Relaxed surfaces of MgAuSn (F-43m)

Miller indices refer to the conventional cell with roughly a = 6.4 Å. A slab's termination, or an adsorbate's site, needn't be the most stable one. Unless it was free, the lattice is the bulk crystal's, which may come from another functional.

A (110) slab (4 Au, 4 Mg and 4 Sn atoms), relaxed in r2SCAN:
12
Lattice="4.5532 0 0 0 6.4392 0 0 0 21.1498" pbc="T T F"
Sn 0 3.268 6.968
Mg 0 0.088 7.329
Au 2.277 1.705 7.293
Au 0 4.713 9.414
Sn 2.277 6.359 9.419
Mg 2.277 3.184 9.506
Mg 0 6.403 11.643
Au 2.277 1.494 11.736
Sn 0 3.14 11.731
Mg 2.277 3.308 13.821
Au 0 4.925 13.857
Sn 2.277 0.048 14.182

A (110) slab with H added as an adsorbate (8 Au, 1 H, 8 Mg and 8 Sn atoms), relaxed in r2SCAN with the first 12 atoms held:
25
Lattice="4.5532 6.4392 0 -4.5532 6.4392 0 0 0 21.1498" pbc="T T F"
Sn 0 3.268 5.718
Sn 0 9.707 5.718
Au -2.277 8.144 6.043
Au 2.277 8.144 6.043
Mg 0 0.088 6.079
Mg 0 6.528 6.079
Au 0 4.713 8.164
Sn -2.277 6.359 8.169
Sn 2.277 6.359 8.169
Au 0 11.153 8.164
Mg -2.277 9.623 8.256
Mg 2.277 9.623 8.256
Mg 0.011 6.414 10.389
Au -2.277 7.947 10.432
Mg -0.011 12.853 10.389
Sn 0.013 3.141 10.505
Au 2.277 7.939 10.479
Sn -0.013 9.58 10.505
Mg -2.277 3.234 12.622
Mg 2.277 3.252 12.64
Au 0.025 4.915 12.626
Au -0.025 11.354 12.626
Sn -2.277 6.439 12.784
Sn 2.277 6.49 12.921
H -2.277 7.983 13.829

A (110) slab with H added as an adsorbate (8 Au, 1 H, 8 Mg and 8 Sn atoms), relaxed in r2SCAN with the first 12 atoms held:
25
Lattice="4.5532 6.4392 0 -4.5532 6.4392 0 0 0 21.1498" pbc="T T F"
Sn 0 3.268 5.718
Sn 0 9.707 5.718
Au -2.277 8.144 6.043
Au 2.277 8.144 6.043
Mg 0 0.088 6.079
Mg 0 6.528 6.079
Au 0 4.713 8.164
Sn -2.277 6.359 8.169
Sn 2.277 6.359 8.169
Au 0 11.153 8.164
Mg -2.277 9.623 8.256
Mg 2.277 9.623 8.256
Sn -0.014 3.131 10.424
Mg -0.002 12.84 10.393
Mg 0 6.307 10.514
Au -2.281 7.923 10.494
Au 2.271 7.92 10.474
Sn -0.01 9.542 10.468
Mg 2.255 3.213 12.636
Mg 2.25 9.648 12.605
Au -0.032 11.337 12.588
Au -0.032 4.732 12.782
Sn -2.224 6.37 12.858
Sn 2.247 6.448 12.876
H 0.596 3.453 13.763

A (110) slab with H added as an adsorbate (8 Au, 1 H, 8 Mg and 8 Sn atoms), relaxed in r2SCAN with the first 12 atoms held:
25
Lattice="4.5532 6.4392 0 -4.5532 6.4392 0 0 0 21.1498" pbc="T T F"
Sn 0 3.268 5.718
Sn 0 9.707 5.718
Au -2.277 8.144 6.043
Au 2.277 8.144 6.043
Mg 0 0.088 6.079
Mg 0 6.528 6.079
Au 0 4.713 8.164
Sn -2.277 6.359 8.169
Sn 2.277 6.359 8.169
Au 0 11.153 8.164
Mg -2.277 9.623 8.256
Mg 2.277 9.623 8.256
Sn 0 3.125 10.397
Mg 0 12.823 10.41
Mg 0 6.311 10.511
Au -2.281 7.918 10.489
Au 2.281 7.918 10.489
Sn 0 9.531 10.476
Mg -2.22 3.182 12.645
Mg 2.22 3.182 12.645
Au 0 11.302 12.608
Au 0 4.73 12.762
Sn -2.235 6.387 12.867
Sn 2.235 6.387 12.867
H 0 3.279 13.671
